Relaxed surfaces of AlPd4 (I4/m)

Miller indices refer to the conventional cell with roughly a = 6.1 Å, c = 3.8 Å. A slab's termination, or an adsorbate's site, needn't be the most stable one. Unless it was free, the lattice is the bulk crystal's, which may come from another functional.

A (121) slab (6 Al and 24 Pd atoms), relaxed in r2SCAN:
30
Lattice="4.7413 0 0 -2.3137 6.876 0 0 0 25.5101" pbc="T T F"
Pd 1.581 2.647 7.123
Pd -0.76 3.988 7.145
Pd 1.588 5.419 7.147
Pd -0.78 6.822 7.125
Al 3.936 1.29 7.367
Al 0.805 4.079 9.302
Pd 0.788 1.348 9.407
Pd 3.161 2.732 9.393
Pd -1.547 5.443 9.391
Pd 0.841 6.806 9.407
Pd 0.04 2.746 11.631
Pd 2.381 4.135 11.638
Pd 0.037 5.505 11.629
Al -2.31 6.872 11.608
Pd 2.381 1.366 11.66
Pd 3.979 1.41 13.85
Pd 1.579 0.031 13.879
Al 1.614 2.78 13.902
Pd -0.733 4.148 13.881
Pd 1.665 5.518 13.872
Pd 3.199 0.045 16.117
Pd 0.83 1.429 16.103
Pd 3.205 2.846 16.103
Pd 0.852 4.209 16.119
Al -1.5 5.573 16.208
Al 2.423 1.487 18.143
Pd 0.038 0.13 18.387
Pd 0.084 2.831 18.385
Pd 2.458 4.234 18.363
Pd 0.064 5.664 18.365

A (110) slab (4 Al and 16 Pd atoms), relaxed in r2SCAN with the first 10 atoms held:
20
Lattice="3.9175 0 0 1.9587 4.3178 0 0 0 30.6746" pbc="T T F"
Pd 3.917 3.471 11.458
Pd 3.917 0.846 12.33
Pd 1.959 2.595 13.206
Al 1.959 0 14.053
Pd 3.917 1.723 14.899
Pd 1.959 3.471 15.776
Pd 1.959 0.846 16.648
Pd 3.917 2.595 17.524
Al 0 0 18.37
Pd 1.959 1.723 19.217
Pd 1.959 3.416 7.369
Pd 1.959 0.75 8.094
Pd 3.917 2.435 8.875
Al 1.959 4.274 9.749
Pd 1.959 1.747 10.607
Pd 3.917 3.434 20.096
Pd 3.917 0.851 20.921
Pd 1.959 2.625 22.077
Al 3.917 4.244 22.51
Pd 3.917 1.115 23.539

A (231) slab (7 Al and 28 Pd atoms), relaxed in r2SCAN with the first 13 atoms held:
35
Lattice="4.7413 0 0 -0.6953 9.9091 0 0 0 24.8353" pbc="T T F"
Pd 1.657 5.882 10.561
Pd 3.997 4.545 10.888
Al 1.618 3.211 11.182
Pd 3.981 1.877 11.477
Pd 1.58 0.54 11.804
Pd 3.275 9.093 12.116
Pd 0.874 7.756 12.442
Al 3.237 6.422 12.737
Pd 0.859 5.088 13.032
Pd 3.198 3.751 13.358
Pd 0.848 2.395 13.67
Pd 3.187 1.058 13.997
Al 0.114 9.633 14.292
Pd 0.708 0.58 7.457
Pd 2.437 9.107 7.499
Pd 0.064 7.846 7.707
Al 2.436 6.654 8.262
Pd 0.079 5.305 8.352
Pd 2.463 4.031 8.674
Pd 0.155 2.686 9.05
Pd 2.542 1.344 9.247
Al 4.019 9.845 9.685
Pd 1.609 8.596 9.942
Pd 4.009 7.232 10.242
Pd 2.481 8.307 14.598
Pd 0.094 6.974 14.859
Pd 2.438 5.608 15.143
Al 2.438 2.844 15.741
Pd 0.036 4.251 15.747
Pd 0.055 1.575 16.183
Pd 2.378 0.253 16.454
Pd 4.068 8.805 16.793
Al 4.042 6.251 17.106
Pd 1.665 7.348 17.128
Pd 2.25 4.552 17.547

A (001) slab (6 Al and 24 Pd atoms), relaxed in r2SCAN:
30
Lattice="6.1063 0 0 0 6.1063 0 0 0 24.0737" pbc="T T F"
Pd 2.331 1.194 7.109
Pd 4.913 2.331 7.109
Pd 1.194 3.776 7.109
Pd 3.776 4.913 7.109
Al 0 0 7.407
Al 3.053 3.053 8.912
Pd 4.258 0.633 9.105
Pd 0.633 1.848 9.105
Pd 5.473 4.258 9.105
Pd 1.848 5.473 9.105
Al 0 0 11.024
Pd 2.428 1.242 11.064
Pd 4.864 2.428 11.064
Pd 1.242 3.678 11.064
Pd 3.678 4.864 11.064
Pd 4.295 0.625 13.01
Pd 0.625 1.811 13.01
Al 3.053 3.053 13.05
Pd 5.481 4.295 13.01
Pd 1.811 5.481 13.01
Pd 2.42 1.205 14.969
Pd 4.902 2.42 14.969
Pd 1.205 3.687 14.969
Pd 3.687 4.902 14.969
Al 0 0 15.161
Al 3.053 3.053 16.667
Pd 4.247 0.722 16.965
Pd 0.722 1.859 16.965
Pd 5.384 4.247 16.965
Pd 1.859 5.384 16.965
